Relaxed structures from a DFT study of interstitial O at the (101) twin boundary in MnP-type NiSi

They can include metastable forms and reference structures, such as a clean host or a free molecule. Learned potentials proposed many of the starting structures, and made any amorphous part.

A periodic cell (Ni112OSi112), relaxed in r2SCAN with the first 40 atoms held:
225
Lattice="6.6893 7.5588 0 -6.6893 7.5588 0 0 0 26.6576" pbc="T T T"
Si -4.18 5.128 0.208
Si 2.509 5.129 0.208
Si -0.836 4.463 0.3
Ni -2.244 6.385 0.345
Ni 0.572 6.385 0.345
Ni 4.445 6.385 0.345
Si -0.836 12.023 0.3
Ni 0.572 13.943 0.345
Ni -2.636 4.137 1.7
Ni 0.964 4.137 1.699
Ni -2.636 11.696 1.7
Ni 0.964 11.696 1.699
Si 0.841 1.821 1.822
Ni -4.182 7.773 1.778
Ni 2.507 7.773 1.778
Si -2.514 9.378 1.822
Si 0.841 9.38 1.822
Si 4.175 9.378 1.822
Ni -0.835 7.816 1.908
Ni 5.854 7.816 1.908
Ni -0.835 4.036 24.75
Ni -0.835 11.595 24.75
Si -2.514 5.599 24.836
Si 0.841 5.6 24.835
Si 4.175 5.599 24.836
Si 0.841 13.159 24.835
Ni 2.507 3.994 24.88
Ni 2.507 11.553 24.88
Ni -5.725 7.917 24.958
Ni -2.636 7.916 24.958
Ni 0.964 7.916 24.958
Ni 4.053 7.916 24.958
Ni -2.244 2.605 26.313
Ni 0.572 2.605 26.313
Ni -2.244 10.165 26.313
Ni 0.572 10.164 26.313
Si -0.836 8.243 26.357
Si 5.853 8.243 26.357
Si -4.18 8.908 26.449
Si 2.509 8.908 26.449
Si -2.506 6.301 2.583
Si 0.832 6.301 2.585
Si 4.182 6.302 2.584
Si 0.832 13.86 2.584
Si -0.837 4.364 3.193
Si -0.837 11.923 3.19
Si 2.509 4.399 3.315
Si 2.508 11.958 3.313
Si -4.182 8.857 3.827
Si 2.508 8.855 3.828
Si -0.837 1.298 3.884
Si -0.837 8.854 3.885
Ni -2.506 2.86 4.024
Ni 0.83 2.861 4.026
Ni -2.504 10.418 4.024
Ni 0.83 10.417 4.024
Ni -4.18 6.603 4.132
Ni -0.84 6.567 4.138
Ni 2.509 6.603 4.133
Ni -0.839 14.126 4.137
Ni -0.838 4.357 5.5
Ni 2.512 4.355 5.542
Ni -5.847 8.205 5.45
Ni -2.516 8.203 5.455
Ni 0.841 8.196 5.454
Ni 4.177 8.203 5.454
Ni -0.835 11.912 5.497
Ni 2.508 11.911 5.539
Si -2.508 5.941 5.69
Si 0.836 5.932 5.678
Si 4.184 5.942 5.689
Si 0.835 13.495 5.673
Si -2.508 2.847 6.295
Si 0.832 2.847 6.292
Si -2.505 10.406 6.295
Si 0.832 10.395 6.289
Si -4.178 8.481 7.026
Si -0.843 8.465 7.022
Si 2.514 8.471 7.026
Si 5.849 8.476 7.021
Si -4.19 5.382 7.64
Si -0.847 5.378 7.638
Si -0.832 12.934 7.627
Si 2.516 5.385 7.651
Ni -5.857 6.974 7.768
Ni -2.518 6.961 7.823
Ni 0.834 6.963 7.786
Ni 4.188 6.961 7.823
Ni -0.834 3.118 7.863
Ni 2.503 3.121 7.868
Ni -0.829 10.67 7.86
Ni 2.498 10.673 7.863
Ni -2.534 4.749 9.188
Ni 0.834 4.723 9.183
Ni -2.48 12.307 9.188
Ni 0.835 12.262 9.184
Ni -0.856 8.447 9.295
Ni 2.529 8.447 9.295
Ni -4.184 8.469 9.294
Ni 5.856 8.468 9.294
Si -2.513 10.027 9.429
Si 4.185 10.028 9.429
Si 0.835 2.475 9.493
Si 0.835 9.999 9.467
Si -5.855 6.908 9.99
Si 0.835 6.925 10.016
Si -2.538 6.947 10.126
Si 4.211 6.946 10.126
Si -0.856 5.011 10.721
Si 2.528 5.01 10.721
Si -4.211 5.011 10.766
Si -0.806 12.57 10.767
Ni -2.532 3.514 11.421
Ni -2.487 11.073 11.42
Si -0.833 1.962 11.504
Ni 0.833 3.573 11.529
Si -4.188 9.522 11.505
Si -0.877 9.463 11.462
Si 2.547 9.463 11.463
Ni 0.835 10.998 11.513
Ni -4.333 7.202 11.614
Ni -0.743 7.159 11.609
Ni 2.414 7.158 11.608
Ni 6.004 7.202 11.615
Ni -1.094 4.943 12.968
Ni 2.765 4.941 12.968
Ni -3.883 4.998 13.009
Si -2.537 6.846 13.028
Si 4.207 6.845 13.029
Ni -1.135 12.557 13.009
Si 0.836 6.149 13.081
Si 0.836 13.889 13.166
Si 0.836 9.379 13.354
Si 0.836 2.478 13.52
Si -2.473 3.095 13.626
Ni -1.239 8.688 13.642
Ni 2.912 8.689 13.642
Si -2.546 10.653 13.626
Ni -3.958 8.716 13.676
Ni 5.629 8.716 13.676
O 0.836 10.938 13.933
Ni -0.678 3.45 15.025
Ni 2.35 3.449 15.026
Ni 0.835 7.417 15.035
Si -0.834 5.771 15.132
Si 2.505 5.772 15.131
Ni -0.805 11.025 15.08
Ni 2.476 11.026 15.081
Si -4.18 5.785 15.18
Ni -5.855 7.388 15.152
Si -0.84 13.343 15.18
Ni -2.519 7.318 15.251
Ni 4.191 7.318 15.251
Si -0.845 1.294 15.926
Si -0.855 8.846 15.892
Si 2.527 8.846 15.892
Si -4.174 8.85 15.927
Si -2.486 3.234 16.531
Si -2.53 10.791 16.531
Si 0.835 3.186 16.659
Si 0.835 10.72 16.678
Si 0.836 6.295 17.121
Si -2.518 6.279 17.228
Si 4.191 6.28 17.229
Si 0.835 13.861 17.184
Ni -0.838 4.731 17.352
Ni 2.511 4.732 17.352
Ni 0.835 8.525 17.449
Ni -0.808 12.281 17.37
Ni 2.479 12.282 17.37
Ni 0.834 0.989 17.478
Ni -2.495 8.572 17.47
Ni 4.17 8.573 17.47
Ni -2.52 3.219 18.833
Ni -4.185 6.933 18.797
Ni -0.828 6.924 18.788
Ni 2.499 6.927 18.784
Ni 5.855 6.93 18.801
Ni -2.498 10.777 18.833
Ni 0.834 3.217 18.881
Ni 0.833 10.774 18.896
Si -0.847 1.631 19.026
Si -4.173 9.197 19.014
Si -0.833 9.182 19.027
Si 2.502 9.19 19.014
Si -4.182 4.731 19.638
Si -0.838 4.719 19.627
Si 2.511 4.725 19.622
Si -0.836 12.284 19.643
Si -5.856 6.645 20.371
Si 0.833 6.646 20.363
Si -2.502 6.651 20.361
Si 4.179 6.65 20.361
Si 0.835 2.176 20.983
Si -2.507 9.744 20.967
Si 0.836 9.734 20.987
Si 4.182 9.745 20.966
Ni -4.178 8.156 21.118
Ni 2.512 8.153 21.115
Ni -2.51 4.445 21.197
Ni 0.842 4.442 21.202
Ni -0.838 8.153 21.156
Ni 5.851 8.157 21.16
Ni -2.518 12.004 21.198
Ni 0.842 12.001 21.215
Ni -0.84 2.798 22.521
Ni -4.179 10.393 22.527
Ni -0.84 10.357 22.521
Ni 2.511 10.393 22.527
Ni -2.503 6.648 22.633
Ni 0.83 6.649 22.629
Ni 4.183 6.648 22.633
Ni -5.859 6.651 22.637
Si -4.18 5.087 22.831
Si -0.836 5.085 22.775
Si 2.507 5.085 22.832
Si -0.839 12.645 22.776
Si -4.18 8.186 23.345
Si 2.508 8.185 23.343
Si -0.837 8.148 23.465
Si 5.851 8.15 23.466
Si 0.832 2.525 24.073
Si -2.506 10.083 24.075
Si 0.832 10.082 24.073
Si 4.183 10.083 24.076

A periodic cell (Ni112OSi112), relaxed in r2SCAN with the first 40 atoms held:
225
Lattice="6.6893 7.5588 0 -6.6893 7.5588 0 0 0 26.6576" pbc="T T T"
Si -4.18 5.128 0.208
Si 2.509 5.129 0.208
Si -0.836 4.463 0.3
Ni -2.244 6.385 0.345
Ni 0.572 6.385 0.345
Ni 4.445 6.385 0.345
Si -0.836 12.023 0.3
Ni 0.572 13.943 0.345
Ni -2.636 4.137 1.7
Ni 0.964 4.137 1.699
Ni -2.636 11.696 1.7
Ni 0.964 11.696 1.699
Si 0.841 1.821 1.822
Ni -4.182 7.773 1.778
Ni 2.507 7.773 1.778
Si -2.514 9.378 1.822
Si 0.841 9.38 1.822
Si 4.175 9.378 1.822
Ni -0.835 7.816 1.908
Ni 5.854 7.816 1.908
Ni -0.835 4.036 24.75
Ni -0.835 11.595 24.75
Si -2.514 5.599 24.836
Si 0.841 5.6 24.835
Si 4.175 5.599 24.836
Si 0.841 13.159 24.835
Ni 2.507 3.994 24.88
Ni 2.507 11.553 24.88
Ni -5.725 7.917 24.958
Ni -2.636 7.916 24.958
Ni 0.964 7.916 24.958
Ni 4.053 7.916 24.958
Ni -2.244 2.605 26.313
Ni 0.572 2.605 26.313
Ni -2.244 10.165 26.313
Ni 0.572 10.164 26.313
Si -0.836 8.243 26.357
Si 5.853 8.243 26.357
Si -4.18 8.908 26.449
Si 2.509 8.908 26.449
Si -2.506 6.302 2.587
Si 0.827 6.302 2.584
Si 4.183 6.306 2.581
Si 0.836 13.862 2.584
Si -0.835 4.366 3.201
Si -0.835 11.929 3.183
Si 2.506 4.407 3.307
Si 2.507 11.961 3.321
Si -4.181 8.86 3.829
Si 2.504 8.867 3.824
Si -0.833 1.308 3.88
Si -0.837 8.86 3.885
Ni -2.505 2.87 4.027
Ni 0.834 2.867 4.03
Ni -2.505 10.426 4.014
Ni 0.826 10.426 4.029
Ni -4.181 6.608 4.138
Ni -0.839 6.573 4.144
Ni 2.503 6.614 4.125
Ni -0.835 14.137 4.13
Ni -2.513 8.204 5.447
Ni 4.175 8.227 5.445
Ni -0.827 4.375 5.516
Ni 2.513 4.359 5.528
Ni -5.847 8.222 5.465
Ni 0.842 8.222 5.465
Ni -0.839 11.92 5.484
Ni 2.5 11.934 5.556
Si -2.507 5.949 5.703
Si 0.846 5.957 5.684
Si 4.182 5.953 5.658
Si 0.825 13.515 5.683
Si -2.507 2.878 6.295
Si 0.844 2.867 6.307
Si -2.506 10.397 6.277
Si 0.821 10.426 6.306
Si -0.845 0.956 7.014
Si -4.175 8.479 7.039
Si -0.842 8.474 7.035
Si 2.516 8.521 7.02
Si 2.533 5.386 7.616
Si -0.864 12.936 7.601
Si -4.201 5.421 7.666
Si -0.82 5.414 7.654
Ni -5.892 6.988 7.802
Ni -2.509 6.972 7.82
Ni 0.868 6.989 7.803
Ni 4.18 6.997 7.757
Ni 2.537 3.116 7.873
Ni -0.844 3.16 7.875
Ni -0.867 10.672 7.87
Ni 2.513 10.722 7.88
Ni 0.903 4.759 9.162
Ni -2.507 12.275 9.194
Ni 0.766 12.318 9.161
Ni -2.507 4.824 9.264
Ni -4.16 8.464 9.315
Ni -0.857 8.463 9.315
Ni 2.555 8.532 9.287
Ni 5.807 8.531 9.286
Si 0.845 2.475 9.428
Si 0.826 10.034 9.429
Si -2.509 10.026 9.529
Si 4.181 10.134 9.533
Si 4.181 6.932 9.975
Si -6.009 6.985 10.068
Si -2.508 6.955 10.116
Si 0.99 6.986 10.069
Si -4.297 5.043 10.72
Si -0.72 5.045 10.721
Si 2.543 5.038 10.763
Si -0.871 12.598 10.764
Ni 0.858 3.527 11.409
Ni 0.811 11.086 11.409
Si -0.861 2.009 11.522
Ni -4.412 7.233 11.536
Ni -0.607 7.234 11.538
Si -4.232 9.523 11.511
Si -0.788 9.522 11.512
Si 2.532 9.57 11.523
Ni -2.508 3.694 11.6
Ni 2.731 7.234 11.646
Ni 5.631 7.234 11.646
Ni -2.509 11.072 11.587
O -2.51 7.056 11.936
Ni -0.454 4.945 12.984
Ni 2.278 4.921 12.996
Ni -0.606 12.48 12.997
Ni 2.125 12.504 12.983
Si -2.51 5.831 13.145
Si -5.97 6.856 13.085
Si 0.953 6.856 13.085
Si 4.18 6.207 13.162
Si 0.853 3.082 13.635
Si -2.509 9.839 13.554
Si 4.181 10.028 13.559
Si 0.819 10.64 13.635
Ni -0.603 1.198 13.692
Ni -4.525 8.718 13.677
Ni -0.493 8.719 13.676
Ni 2.276 8.757 13.693
Ni -0.941 3.436 15.042
Ni 2.665 3.396 15.033
Ni -2.509 7.301 15.034
Ni -0.994 10.956 15.031
Ni 2.612 10.994 15.044
Si -4.22 5.759 15.132
Si -0.8 5.758 15.133
Ni 4.18 7.35 15.139
Si 2.533 5.716 15.169
Si -0.864 13.275 15.171
Ni -5.902 7.305 15.267
Ni 0.882 7.305 15.266
Si -0.84 1.281 15.938
Si -4.18 8.78 15.903
Si -0.837 8.782 15.903
Si 2.512 8.839 15.938
Si 0.859 3.189 16.525
Si 0.811 10.748 16.526
Si -2.507 3.178 16.646
Si -2.508 10.685 16.657
Si -2.508 6.248 17.126
Si 0.851 6.254 17.236
Si 4.181 6.266 17.186
Si 0.82 13.813 17.237
Ni -0.821 4.701 17.35
Ni 2.517 4.685 17.367
Ni -0.844 12.243 17.368
Ni 2.493 12.26 17.35
Ni 0.84 0.984 17.475
Ni -2.507 8.485 17.457
Ni 0.83 8.543 17.475
Ni 4.182 8.522 17.48
Ni 0.843 3.192 18.833
Ni -4.171 6.903 18.782
Ni -0.848 6.9 18.786
Ni 2.515 6.911 18.797
Ni 5.845 6.908 18.802
Ni 0.824 10.751 18.833
Ni -2.509 3.198 18.876
Ni -2.509 10.75 18.879
Si -0.832 1.611 19.028
Si -4.178 9.166 19.012
Si -0.842 9.158 19.026
Si 2.501 9.178 19.015
Si -0.831 4.697 19.625
Si 2.509 4.707 19.634
Si -0.837 12.26 19.639
Si 2.503 12.262 19.62
Si -5.853 6.634 20.359
Si -2.506 6.625 20.362
Si 0.828 6.634 20.359
Si 4.182 6.629 20.372
Si 0.838 2.17 20.968
Si -2.507 9.719 20.981
Si 0.833 9.729 20.968
Si 4.182 9.72 20.982
Ni -4.18 8.136 21.116
Ni 2.506 8.141 21.118
Ni -2.514 4.426 21.201
Ni 0.841 4.431 21.199
Ni -0.835 8.138 21.158
Ni 5.857 8.142 21.159
Ni -2.515 11.985 21.21
Ni 0.843 11.99 21.199
Ni -0.835 2.791 22.519
Ni -4.183 10.386 22.526
Ni -0.837 10.351 22.52
Ni 2.505 10.386 22.525
Ni -5.857 6.642 22.631
Ni -2.505 6.64 22.63
Ni 0.828 6.642 22.631
Ni 4.185 6.643 22.636
Si -4.181 5.078 22.829
Si -0.838 5.077 22.772
Si 2.506 5.08 22.831
Si -0.835 12.638 22.774
Si -4.181 8.18 23.343
Si 2.506 8.18 23.344
Si -0.837 8.145 23.465
Si 5.854 8.146 23.466
Si 0.833 2.522 24.073
Si -2.506 10.082 24.074
Si 0.831 10.08 24.073
Si 4.183 10.082 24.073

A periodic cell (Ni112OSi112), relaxed in r2SCAN with the first 40 atoms held:
225
Lattice="6.6893 7.5588 0 -6.6893 7.5588 0 0 0 26.6576" pbc="T T T"
Si -4.18 5.128 0.208
Si 2.509 5.129 0.208
Si -0.836 4.463 0.3
Ni -2.244 6.385 0.345
Ni 0.572 6.385 0.345
Ni 4.445 6.385 0.345
Si -0.836 12.023 0.3
Ni 0.572 13.943 0.345
Ni -2.636 4.137 1.7
Ni 0.964 4.137 1.699
Ni -2.636 11.696 1.7
Ni 0.964 11.696 1.699
Si 0.841 1.821 1.822
Ni -4.182 7.773 1.778
Ni 2.507 7.773 1.778
Si -2.514 9.378 1.822
Si 0.841 9.38 1.822
Si 4.175 9.378 1.822
Ni -0.835 7.816 1.908
Ni 5.854 7.816 1.908
Ni -0.835 4.036 24.75
Ni -0.835 11.595 24.75
Si -2.514 5.599 24.836
Si 0.841 5.6 24.835
Si 4.175 5.599 24.836
Si 0.841 13.159 24.835
Ni 2.507 3.994 24.88
Ni 2.507 11.553 24.88
Ni -5.725 7.917 24.958
Ni -2.636 7.916 24.958
Ni 0.964 7.916 24.958
Ni 4.053 7.916 24.958
Ni -2.244 2.605 26.313
Ni 0.572 2.605 26.313
Ni -2.244 10.165 26.313
Ni 0.572 10.164 26.313
Si -0.836 8.243 26.357
Si 5.853 8.243 26.357
Si -4.18 8.908 26.449
Si 2.509 8.908 26.449
Si -2.507 6.302 2.584
Si 0.832 6.3 2.583
Si 4.183 6.301 2.582
Si 0.832 13.859 2.584
Si -0.836 4.364 3.191
Si -0.836 11.923 3.188
Si 2.507 4.398 3.311
Si 2.508 11.958 3.314
Si -4.184 8.856 3.826
Si 2.509 8.856 3.826
Si -0.839 1.297 3.883
Si -0.834 8.855 3.883
Ni -2.506 2.86 4.026
Ni 0.829 2.86 4.023
Ni -2.505 10.417 4.019
Ni 0.832 10.419 4.023
Ni -4.184 6.603 4.131
Ni -0.836 6.567 4.137
Ni 2.507 6.603 4.13
Ni -0.837 14.126 4.135
Ni -2.514 8.197 5.444
Ni -0.833 4.354 5.499
Ni 2.51 4.353 5.535
Ni -5.855 8.202 5.452
Ni 0.85 8.202 5.452
Ni 4.175 8.203 5.452
Ni -0.836 11.913 5.493
Ni 2.507 11.911 5.541
Si -2.507 5.933 5.675
Si 0.839 5.94 5.686
Si 4.183 5.936 5.674
Si 0.833 13.499 5.686
Si -2.507 2.845 6.295
Si 0.832 2.846 6.291
Si -2.507 10.395 6.284
Si 0.832 10.405 6.292
Si -4.186 8.47 7.011
Si -0.831 8.464 7.006
Si 2.509 8.48 7.029
Si 5.852 8.475 7.024
Si -4.187 5.387 7.645
Si -0.834 5.379 7.631
Si 2.511 5.38 7.639
Si -0.843 12.932 7.625
Ni -5.864 6.964 7.813
Ni -2.51 6.963 7.78
Ni 0.84 6.963 7.812
Ni 4.18 6.968 7.782
Ni -0.844 10.669 7.848
Ni -0.838 3.117 7.864
Ni 2.513 3.113 7.852
Ni 2.508 10.679 7.868
Ni -2.507 4.723 9.186
Ni 0.848 4.746 9.175
Ni -2.507 12.27 9.186
Ni 0.821 12.305 9.175
Ni -4.194 8.439 9.271
Ni -0.823 8.439 9.271
Ni 2.509 8.471 9.298
Ni 5.852 8.47 9.298
Si 0.842 2.462 9.434
Si 0.828 10.021 9.435
Si -2.509 10.001 9.453
Si 4.181 10.036 9.498
Si -2.509 6.929 10.017
Si 4.181 6.924 10.01
Si -5.868 6.949 10.114
Si 0.849 6.949 10.114
Si -4.198 5.019 10.721
Si -0.82 5.02 10.721
Si 2.515 5.028 10.741
Si -0.843 12.588 10.742
Ni 0.839 3.516 11.413
Si -4.185 9.487 11.429
Si -0.836 9.486 11.429
Ni 0.829 11.076 11.413
Si -0.842 1.955 11.507
Ni -2.509 3.578 11.546
Si 2.51 9.515 11.508
Ni -2.509 11.081 11.492
Ni -4.09 7.172 11.609
Ni -0.928 7.172 11.61
Ni 2.625 7.192 11.621
Ni 5.735 7.192 11.622
Ni -0.558 4.937 12.97
Ni 2.341 4.91 12.997
Ni -0.67 12.468 12.997
Ni 2.229 12.495 12.97
Si -2.51 6.068 13.056
Si 4.18 6.374 13.147
Si -5.874 6.835 13.058
Si 0.856 6.835 13.059
Si 4.179 10.012 13.53
Si 0.795 3.08 13.613
Ni -4.549 8.734 13.636
Ni -0.471 8.733 13.637
Si 0.876 10.638 13.613
Ni -0.608 1.151 13.678
Ni 2.278 8.71 13.679
Si -2.51 10.599 13.671
O -2.509 8.894 13.752
Ni -0.993 3.452 15.027
Ni 2.664 11.011 15.028
Ni 2.465 3.493 15.105
Si -4.18 5.772 15.133
Si -0.841 5.771 15.134
Ni -2.51 7.392 15.074
Ni -0.795 11.051 15.104
Si 2.489 5.778 15.169
Ni 4.181 7.366 15.155
Si -0.82 13.335 15.17
Ni -5.85 7.328 15.262
Ni 0.829 7.327 15.263
Si -0.841 1.285 15.922
Si 2.514 8.842 15.922
Si -4.268 8.894 15.95
Si -0.752 8.894 15.95
Si 0.746 3.239 16.585
Si -2.508 10.75 16.566
Si 0.923 10.797 16.584
Si -2.508 3.172 16.664
Si -2.509 6.337 17.132
Si 0.832 6.272 17.238
Si 4.181 6.269 17.179
Si 0.838 13.831 17.238
Ni -4.141 4.747 17.37
Ni -0.877 4.746 17.37
Ni 2.508 4.718 17.371
Ni -2.509 8.569 17.426
Ni -0.835 12.276 17.372
Ni 0.796 1.002 17.501
Ni 4.184 8.527 17.478
Ni 0.873 8.561 17.5
Ni -4.173 6.94 18.791
Ni -0.848 6.937 18.795
Ni 2.521 6.919 18.799
Ni 5.839 6.916 18.803
Ni -2.509 10.768 18.839
Ni -2.51 3.22 18.893
Ni 0.812 3.219 18.86
Ni 0.856 10.778 18.859
Si -4.186 9.203 18.999
Si -0.835 9.195 19.01
Si 2.521 9.184 19.038
Si -0.851 1.618 19.052
Si -4.176 4.739 19.639
Si -0.842 4.733 19.644
Si 2.511 4.715 19.632
Si -0.84 12.268 19.636
Si 0.832 6.65 20.36
Si 4.183 6.638 20.38
Si -5.857 6.651 20.362
Si -2.507 6.652 20.37
Si 0.831 2.182 20.979
Si -2.506 9.74 20.959
Si 0.839 9.742 20.978
Si 4.181 9.735 20.994
Ni 2.507 8.149 21.128
Ni -4.181 8.16 21.111
Ni -2.515 4.445 21.215
Ni 0.84 4.446 21.202
Ni 5.854 8.15 21.172
Ni -0.835 8.16 21.152
Ni -2.514 11.995 21.21
Ni 0.843 12.005 21.203
Ni -0.837 2.799 22.527
Ni 2.509 2.834 22.523
Ni -0.839 10.358 22.517
Ni 2.506 10.395 22.533
Ni 0.831 6.65 22.632
Ni 4.185 6.65 22.643
Ni -5.86 6.65 22.633
Ni -2.504 6.652 22.636
Si -4.183 5.088 22.834
Si -0.836 5.087 22.779
Si 2.507 5.086 22.832
Si -0.837 12.645 22.777
Si -4.182 8.186 23.341
Si 2.506 8.187 23.35
Si -0.836 8.151 23.462
Si 5.854 8.15 23.473
Si 0.835 2.524 24.074
Si -2.506 10.083 24.074
Si 0.829 10.083 24.074
Si 4.183 10.085 24.078

A periodic cell (Ni112OSi112), relaxed in r2SCAN with the first 40 atoms held:
225
Lattice="6.6893 7.5588 0 -6.6893 7.5588 0 0 0 26.6576" pbc="T T T"
Si -4.18 5.128 0.208
Si 2.509 5.129 0.208
Si -0.836 4.463 0.3
Ni -2.244 6.385 0.345
Ni 0.572 6.385 0.345
Ni 4.445 6.385 0.345
Si -0.836 12.023 0.3
Ni 0.572 13.943 0.345
Ni -2.636 4.137 1.7
Ni 0.964 4.137 1.699
Ni -2.636 11.696 1.7
Ni 0.964 11.696 1.699
Si 0.841 1.821 1.822
Ni -4.182 7.773 1.778
Ni 2.507 7.773 1.778
Si -2.514 9.378 1.822
Si 0.841 9.38 1.822
Si 4.175 9.378 1.822
Ni -0.835 7.816 1.908
Ni 5.854 7.816 1.908
Ni -0.835 4.036 24.75
Ni -0.835 11.595 24.75
Si -2.514 5.599 24.836
Si 0.841 5.6 24.835
Si 4.175 5.599 24.836
Si 0.841 13.159 24.835
Ni 2.507 3.994 24.88
Ni 2.507 11.553 24.88
Ni -5.725 7.917 24.958
Ni -2.636 7.916 24.958
Ni 0.964 7.916 24.958
Ni 4.053 7.916 24.958
Ni -2.244 2.605 26.313
Ni 0.572 2.605 26.313
Ni -2.244 10.165 26.313
Ni 0.572 10.164 26.313
Si -0.836 8.243 26.357
Si 5.853 8.243 26.357
Si -4.18 8.908 26.449
Si 2.509 8.908 26.449
Si -2.504 6.307 2.582
Si 0.83 6.307 2.581
Si 4.183 6.308 2.581
Si 0.836 13.865 2.582
Si -0.835 4.379 3.193
Si -0.835 11.936 3.183
Si 2.505 4.416 3.309
Si 2.514 11.973 3.315
Si -4.185 8.874 3.82
Si 2.516 8.877 3.82
Si -0.834 1.31 3.876
Si -0.836 8.879 3.877
Ni -2.496 2.881 4.022
Ni 0.828 2.88 4.019
Ni -2.508 10.44 4.01
Ni 0.836 10.443 4.01
Ni -4.177 6.621 4.131
Ni -0.837 6.591 4.137
Ni 2.506 6.623 4.125
Ni -0.833 14.141 4.129
Ni -5.85 8.237 5.449
Ni -2.52 8.239 5.441
Ni 0.854 8.245 5.437
Ni 4.186 8.24 5.447
Ni -0.828 4.399 5.504
Ni 2.502 4.394 5.534
Ni -0.831 11.947 5.482
Ni 2.522 11.957 5.544
Si -2.5 5.982 5.693
Si 0.84 5.987 5.687
Si 4.182 5.97 5.662
Si 0.841 13.531 5.678
Si -2.484 2.893 6.289
Si 0.827 2.884 6.285
Si -2.517 10.449 6.274
Si 0.85 10.452 6.276
Si -0.831 0.976 7.03
Si -4.181 8.525 7.018
Si -0.83 8.524 6.979
Si 2.515 8.54 7.009
Si -0.825 5.443 7.645
Si -0.84 12.992 7.603
Si -4.138 5.439 7.679
Si 2.474 5.429 7.653
Ni -5.852 7.022 7.778
Ni -2.498 7.024 7.797
Ni 0.845 7.028 7.801
Ni 4.174 7.025 7.75
Ni -0.836 10.731 7.818
Ni -0.821 3.185 7.879
Ni 2.49 3.171 7.85
Ni 2.538 10.743 7.854
Ni 4.166 4.813 9.135
Ni 0.831 12.382 9.141
Ni 0.789 4.845 9.242
Ni -0.824 8.559 9.216
Ni -0.832 1.032 9.303
Ni -2.398 4.839 9.271
Ni -4.194 8.527 9.277
Ni 2.551 8.574 9.268
Si -2.512 10.083 9.391
Si 0.844 10.101 9.398
Si 0.855 2.574 9.494
Si 4.195 10.157 9.512
Si -5.879 7.037 10.038
Si 4.207 7.014 9.978
Si -2.488 7.023 10.059
Si 0.888 7.067 10.073
Si -4.214 5.143 10.699
Si -0.846 12.688 10.697
Si 2.524 5.147 10.751
Si -0.747 5.211 11.237
Si -0.836 9.675 11.447
Ni -2.504 11.162 11.351
Ni 0.833 11.181 11.373
Ni 0.882 3.648 11.496
Ni -0.82 7.481 11.464
Si -4.158 9.567 11.498
Si 2.453 9.585 11.504
Si -0.849 2.101 11.564
Ni -2.653 3.627 11.568
Ni -4.198 7.258 11.58
Ni 2.647 7.322 11.565
Ni 5.808 7.325 11.553
O -1.842 5.142 12.583
Si 0.831 7.016 12.893
Ni 2.945 4.916 12.976
Si -2.475 6.733 12.962
Ni -0.874 12.511 12.957
Ni 2.124 12.544 12.989
Si -5.926 6.823 13.065
Si 4.253 6.779 13.114
Si 0.831 2.7 13.528
Si -2.503 10.459 13.487
Si 0.801 10.594 13.536
Ni -0.79 8.75 13.633
Si 4.125 10.106 13.586
Ni -0.804 1.079 13.709
Ni -4.163 8.695 13.662
Ni 2.316 8.694 13.675
Ni 0.732 4.952 13.86
Ni 2.492 3.388 15.048
Ni -0.876 10.976 15.049
Ni 2.545 10.959 15.028
Ni -0.86 3.318 15.1
Si -4.143 5.71 15.13
Ni -2.426 7.232 15.143
Si 2.497 5.688 15.184
Ni 0.747 7.214 15.165
Ni -5.83 7.306 15.225
Ni 4.135 7.327 15.233
Si -0.845 13.301 15.156
Si -0.88 5.581 15.303
Si -4.145 8.762 15.907
Si -0.843 8.813 15.889
Si 2.439 8.765 15.915
Si -0.836 1.188 15.975
Si -2.525 3.114 16.616
Si 0.838 3.106 16.62
Si -2.53 10.7 16.6
Si 0.834 10.703 16.574
Si -2.513 6.207 17.218
Si 0.812 6.205 17.242
Si 4.162 6.213 17.206
Si 0.849 13.768 17.185
Ni -0.851 4.614 17.436
Ni 2.498 4.649 17.388
Ni -0.84 12.223 17.359
Ni 2.505 12.204 17.37
Ni -5.825 8.475 17.498
Ni -2.495 8.476 17.457
Ni 0.8 8.477 17.465
Ni 4.14 8.485 17.491
Ni -4.178 6.87 18.801
Ni -0.851 6.873 18.827
Ni 2.489 6.877 18.808
Ni 5.853 6.87 18.792
Ni -2.52 3.15 18.873
Ni 0.836 3.155 18.878
Ni -2.513 10.728 18.86
Ni 0.822 10.732 18.854
Si -0.841 1.57 19.023
Si -4.17 9.138 19.019
Si -0.847 9.137 19.027
Si 2.48 9.143 19.017
Si 2.504 4.678 19.648
Si -0.841 12.236 19.633
Si 2.503 12.231 19.636
Si -0.843 4.659 19.682
Si -2.514 6.598 20.381
Si 0.821 6.6 20.378
Si 4.18 6.613 20.363
Si 0.831 14.17 20.364
Si 0.833 2.137 20.987
Si -2.511 9.706 20.978
Si 0.828 9.705 20.97
Si 4.178 9.693 20.984
Ni -4.178 8.116 21.125
Ni 2.497 8.116 21.122
Ni -2.529 4.399 21.221
Ni 0.845 4.402 21.224
Ni -0.842 8.124 21.168
Ni 5.851 8.116 21.164
Ni -2.511 11.97 21.207
Ni 0.834 11.969 21.204
Ni -0.841 2.78 22.525
Ni -0.838 10.339 22.52
Ni -4.18 10.376 22.53
Ni 2.501 10.372 22.526
Ni -5.86 6.632 22.631
Ni -2.51 6.631 22.643
Ni 0.828 6.631 22.641
Ni 4.183 6.632 22.633
Si -4.189 5.068 22.833
Si -0.841 5.069 22.776
Si 2.509 5.071 22.833
Si -0.838 12.63 22.774
Si -4.182 8.175 23.348
Si 2.506 8.172 23.346
Si -0.838 8.139 23.47
Si 5.851 8.138 23.468
Si 0.831 2.52 24.073
Si -2.507 10.079 24.075
Si 0.831 10.077 24.075
Si 4.18 10.079 24.074
